Relaxed point defects in LaIr4Sn3Sb9 (R3)

Each is one defect in a periodic cell, named by the atoms that it adds and removes. Nearby atoms may have rearranged, and its site needn't be the most stable one. Unless it was free, the lattice is the bulk crystal's, which may come from another functional.

Sb in place of one Ir atom (Ir15La4Sb37Sn12, charge +5, atomic moments summing to 0.6 μB), relaxed in r2SCAN+rVV10:
68
Lattice="6.5968 -3.8087 -10.7698 0 7.6173 -10.7698 6.5968 3.8087 10.7698" pbc="T T T"
Ir 6.587 3.851 -17.408
Sb 7.626 1.813 -16.111
Sb 9.884 4.531 -14.484
Sb 5.557 0.596 -14.433
La 6.561 3.887 -13.642
Sn 8.803 1.3 -12.496
Sn 3.335 3.158 -12.513
Ir 6.557 -0.047 -12.105
Ir 9.927 5.685 -12.116
Ir 3.307 5.771 -12.143
Sb 8.77 3.705 -10.852
Sb 5.387 1.922 -10.815
Sb 5.611 5.798 -10.828
Sn 7.668 -0.589 -9.779
Sn 9.835 6.967 -9.835
Sn 2.505 5.306 -9.749
Ir 6.589 3.81 -9.38
Sb 3.333 0.699 -9.053
Sb 10.697 2.344 -9.111
Sb 5.555 8.172 -9.087
Sb 5.58 -1.799 -8.115
Sb 7.601 1.755 -8.072
Sb 7.836 5.741 -8.077
Sb 4.333 3.915 -8.047
Sb 11.788 5.943 -7.982
Sb 2.229 7.565 -8.048
Sn 9.902 -0.682 -7.087
Sn 8.858 8.892 -7.085
Sn 1.116 3.142 -6.751
Ir 3.346 1.882 -6.733
Ir 9.874 1.947 -6.718
Ir 6.565 7.607 -6.742
Sb 5.558 0.574 -6.361
Sb 4.334 6.306 -6.379
Sb 9.86 4.528 -6.35
La 6.611 3.765 -5.547
Sb 7.856 -1.848 -5.38
Sb 12.105 1.973 -5.371
Sb 10.87 7.751 -5.355
Sn 8.818 1.279 -4.393
Sn 3.348 3.131 -4.38
Sn 7.66 6.995 -4.423
Ir 6.561 -0.032 -4.039
Ir 9.926 5.697 -4.037
Ir 3.299 5.753 -4.04
Sb 4.313 -1.285 -3.708
Sb 8.836 3.694 -2.752
Sb 5.583 5.742 -2.769
Sb 10.893 0.129 -2.683
Sb 1.262 1.949 -2.723
Sb 5.395 1.906 -2.746
Sb 7.676 9.394 -2.739
Sn 7.674 -0.604 -1.741
Ir 6.583 3.775 -1.33
Sb 5.533 8.232 -1.222
Sb 3.316 0.745 -1.022
Sb 10.892 2.503 -1.008
La 0.042 0.197 -0.217
Sb 4.274 3.878 -0.052
Sb 7.999 5.551 -0.123
Sb 7.632 1.732 -0.019
Ir 3.33 1.881 1.344
Ir 9.883 1.942 1.344
Sb 6.597 7.623 1.4
La 6.624 3.585 2.589
Sb 8.821 3.681 5.333
Sb 5.382 1.926 5.357
Ir 6.593 3.815 6.777

Sb in place of one Sn atom (Ir32La8Sb73Sn23, charge +1), relaxed in r2SCAN+rVV10:
136
Lattice="0 0 16.1547 0 -15.2346 5.3849 13.1936 -7.6173 -5.3849" pbc="T T T"
Sb 11.981 -9.481 -2.733
Sn 8.832 -6.324 -1.698
Ir 9.862 -13.292 -1.303
Ir 13.19 -7.618 -1.283
Sb 9.89 -10.687 -1.002
Sb 11.979 -17.102 -0.048
Sb 12.188 -13.251 -0.045
Sb 10.892 -7.496 0.01
Sb 5.386 -5.672 -0.043
Sb 8.829 -13.903 1.019
Sn 7.654 -8.239 0.984
Sn 2.23 -2.512 0.99
Ir 6.591 -15.228 1.346
Ir 9.886 -20.907 1.354
Ir 13.174 -15.233 1.405
Ir 9.924 -9.553 1.353
Ir 3.289 -9.479 1.351
Ir 6.596 -3.81 1.407
Sb 9.894 -18.319 1.687
Sb 12.173 -10.839 1.699
Sb 3.301 -6.888 1.694
Sb 5.376 -13.279 2.649
Sb 12.172 -20.876 2.658
Sb 10.908 -15.117 2.718
Sb 8.827 -11.515 2.689
Sb 5.575 -9.452 2.654
Sb 7.642 -5.862 2.689
Sb 4.295 -3.687 2.697
Sn 7.634 -15.864 3.698
Sn 2.235 -10.13 3.686
Sn 9.91 -8.293 3.681
Sn 1.067 -4.426 3.675
Ir 3.297 -17.092 4.045
Ir 9.921 -17.149 4.031
Ir 13.158 -11.446 4.049
Ir 3.332 -5.734 4.047
Ir 6.598 -11.432 4.094
Sb 12.163 -18.451 4.389
Sb 3.3 -14.503 4.388
Sb 10.923 -12.74 4.403
Sb 5.57 -7.035 4.39
Sb 8.817 -19.154 5.347
Sb 11.983 -9.478 5.343
Sb 5.571 -17.069 5.359
Sb 7.638 -13.479 5.392
Sb 4.297 -11.302 5.39
Sb 7.853 -9.498 5.398
Sb 2.218 -7.73 5.352
Sb 1.047 -2.049 5.384
Sn 9.909 -15.91 6.368
Sn 1.058 -12.045 6.371
Sn 8.83 -6.322 6.377
Sn 3.307 -4.486 6.373
Ir 13.153 -19.061 6.737
Ir 3.332 -13.348 6.739
Ir 9.887 -13.287 6.742
Ir 6.56 -7.641 6.739
Sb 10.91 -20.353 7.08
Sb 5.567 -14.647 7.09
Sb 9.896 -10.697 7.084
Sb 4.313 -8.928 7.081
La 6.613 -11.428 7.912
Sb 11.977 -17.097 8.035
Sb 2.22 -15.347 8.043
Sb 12.173 -13.258 8.045
Sb 5.386 -5.672 8.03
Sb 7.854 -17.113 8.083
Sb 1.039 -9.664 8.077
Sb 10.894 -7.498 8.081
Sb 1.251 -5.689 8.086
Sn 8.83 -13.936 9.075
Sn 3.306 -12.1 9.063
Sn 7.656 -8.24 9.061
Sn 2.235 -2.509 9.073
Ir 9.887 -20.906 9.429
Ir 6.561 -15.256 9.433
Ir 3.285 -9.474 9.43
Ir 9.929 -9.543 9.436
Ir 13.189 -15.234 9.486
Ir 6.594 -3.811 9.483
Sb 9.894 -18.316 9.771
Sb 4.316 -16.549 9.774
Sb 12.169 -10.84 9.78
Sb 3.303 -6.884 9.769
La 6.616 -19.05 10.596
La 0.062 -7.619 10.642
Sb 12.174 -20.879 10.733
Sb 5.382 -13.289 10.724
Sb 8.821 -11.54 10.744
Sb 5.574 -9.452 10.729
Sb 10.891 -15.112 10.781
Sb 1.252 -13.303 10.775
Sb 7.642 -5.863 10.765
Sb 4.299 -3.682 10.775
Sn 7.655 -15.859 11.753
Sn 2.228 -10.126 11.759
Sn 9.909 -8.294 11.756
Sn 1.06 -4.423 11.758
Ir 9.927 -17.16 12.122
Ir 3.29 -17.095 12.125
Ir 13.153 -11.453 12.131
Ir 3.332 -5.729 12.123
Ir 6.591 -11.425 12.177
Sb 12.166 -18.461 12.467
Sb 3.296 -14.504 12.461
Sb 10.908 -12.745 12.489
Sb 5.568 -7.035 12.464
La 0.024 -15.229 13.293
La 6.622 -3.838 13.292
Sb 8.819 -19.16 13.427
Sb 5.576 -17.071 13.424
Sb 2.218 -7.724 13.429
Sb 7.632 -13.479 13.456
Sb 4.284 -11.301 13.455
Sb 7.85 -9.491 13.459
Sb 1.048 -2.049 13.465
Sn 9.907 -15.921 14.444
Sn 1.055 -12.046 14.444
Sn 3.312 -4.484 14.449
Ir 13.158 -19.066 14.816
Ir 3.33 -13.347 14.814
Ir 6.558 -7.641 14.815
Sb 10.912 -20.357 15.158
Sb 5.566 -14.649 15.151
Sb 4.306 -8.921 15.155
La 6.561 -11.387 15.932
Sb 2.231 -15.346 16.126
Sb 7.851 -17.125 16.156
Sb 1.042 -9.67 16.151
Sb 1.255 -5.688 16.163
Sn 3.302 -12.102 17.139
Ir 0.004 -15.235 17.563
Sb 4.339 -16.539 17.855
La 0.037 -7.633 18.669
Sb 1.256 -13.305 18.854
La 0.016 -15.231 21.367

Sn in place of one Sb atom (Ir32La8Sb71Sn25, charge -1), relaxed in r2SCAN+rVV10:
136
Lattice="0 0 16.1547 0 -15.2346 5.3849 13.1936 -7.6173 -5.3849" pbc="T T T"
Sb 11.983 -9.49 -2.746
Sn 8.83 -6.321 -1.702
Ir 9.867 -13.292 -1.31
Ir 13.192 -7.619 -1.289
Sb 9.894 -10.708 -1.006
Sb 11.981 -17.092 -0.053
Sb 12.168 -13.266 -0.047
Sb 10.893 -7.499 0.001
Sb 5.384 -5.672 -0.045
Sn 8.826 -13.944 1.009
Sn 7.655 -8.241 0.982
Sn 2.249 -2.505 0.993
Ir 9.886 -20.908 1.353
Ir 13.19 -15.235 1.408
Ir 3.29 -9.479 1.351
Ir 9.927 -9.543 1.35
Ir 6.599 -3.809 1.406
Sb 9.895 -18.314 1.691
Sb 12.166 -10.844 1.694
Sb 3.286 -6.888 1.693
Sb 5.383 -13.289 2.648
Sb 12.175 -20.881 2.651
Sb 10.895 -15.114 2.704
Sb 8.817 -11.54 2.661
Sb 5.576 -9.454 2.651
Sb 7.641 -5.86 2.69
Sb 4.302 -3.685 2.7
Sn 7.656 -15.856 3.679
Sn 2.222 -10.115 3.68
Sn 9.905 -8.297 3.675
Sn 1.054 -4.43 3.668
Ir 9.928 -17.161 4.048
Ir 3.297 -17.095 4.042
Ir 13.158 -11.447 4.045
Ir 3.331 -5.73 4.045
Ir 6.593 -11.426 4.098
Sb 12.167 -18.459 4.389
Sb 3.297 -14.506 4.386
Sb 10.913 -12.739 4.39
Sb 5.568 -7.03 4.387
Sb 8.819 -19.16 5.349
Sb 5.58 -17.067 5.35
Sb 11.983 -9.478 5.336
Sb 2.215 -7.73 5.344
Sb 7.64 -13.473 5.387
Sb 4.293 -11.298 5.388
Sb 7.849 -9.497 5.391
Sb 1.043 -2.052 5.382
Sn 9.907 -15.911 6.372
Sn 1.058 -12.048 6.366
Sn 8.828 -6.317 6.374
Sn 3.307 -4.485 6.368
Ir 13.157 -19.067 6.736
Ir 3.332 -13.347 6.736
Ir 9.888 -13.287 6.739
Ir 6.558 -7.636 6.736
Sb 10.914 -20.36 7.078
Sb 5.573 -14.642 7.086
Sb 9.898 -10.694 7.074
Sb 4.313 -8.929 7.076
La 6.644 -11.425 7.937
Sb 11.982 -17.098 8.034
Sb 2.225 -15.345 8.041
Sb 12.174 -13.262 8.043
Sb 5.383 -5.669 8.03
Sb 7.854 -17.114 8.086
Sb 1.043 -9.667 8.075
Sb 10.893 -7.488 8.075
Sb 1.253 -5.688 8.082
Sn 8.841 -13.937 9.082
Sn 3.31 -12.101 9.06
Sn 7.653 -8.232 9.06
Sn 2.231 -2.51 9.068
Ir 9.887 -20.907 9.427
Ir 6.563 -15.255 9.433
Ir 3.288 -9.477 9.428
Ir 9.925 -9.527 9.413
Ir 6.593 -3.81 9.484
Sb 9.898 -18.315 9.772
Sb 4.318 -16.546 9.773
Sb 12.147 -10.848 9.793
Sb 3.295 -6.887 9.769
La 6.617 -19.042 10.601
La 0.015 -7.618 10.605
Sb 12.175 -20.877 10.73
Sb 5.379 -13.29 10.726
Sb 8.825 -11.541 10.742
Sb 5.574 -9.45 10.732
Sb 10.899 -15.093 10.793
Sb 1.255 -13.308 10.774
Sb 7.64 -5.857 10.77
Sb 4.294 -3.684 10.771
Sn 9.907 -8.3 11.75
Sn 7.662 -15.857 11.752
Sn 2.231 -10.126 11.76
Sn 1.056 -4.43 11.756
Ir 9.925 -17.17 12.12
Ir 3.29 -17.097 12.122
Ir 13.184 -11.426 12.113
Ir 3.333 -5.731 12.12
Ir 6.576 -11.426 12.176
Ir 0 -0.001 12.173
Sb 12.168 -18.453 12.468
Sb 3.294 -14.507 12.465
Sn 10.898 -12.698 12.476
Sb 5.571 -7.029 12.468
La 13.146 -15.182 13.233
La 0.015 -15.239 13.293
Sb 8.819 -19.159 13.43
Sb 5.58 -17.066 13.423
Sb 7.661 -13.468 13.447
Sb 2.226 -7.731 13.425
Sb 4.289 -11.302 13.469
Sb 7.85 -9.504 13.462
Sb 1.038 -2.054 13.469
Sn 9.907 -15.903 14.442
Sn 1.057 -12.047 14.446
Sn 3.312 -4.485 14.445
Ir 13.158 -19.067 14.815
Ir 3.33 -13.351 14.815
Ir 6.563 -7.639 14.814
Ir 0.004 -7.624 14.856
Sb 10.916 -20.36 15.159
Sb 5.577 -14.644 15.157
Sb 4.32 -8.933 15.158
La 6.632 -11.442 15.974
La 0.017 -0.024 15.987
Sb 2.221 -15.349 16.119
Sb 7.851 -17.114 16.16
Sb 1.043 -9.667 16.152
Sb 1.252 -5.68 16.153
Sn 3.311 -12.103 17.14
Ir 6.556 -15.261 17.514
Sb 4.312 -16.549 17.846
La 6.613 -19.04 18.677
Sb 1.255 -13.308 18.855
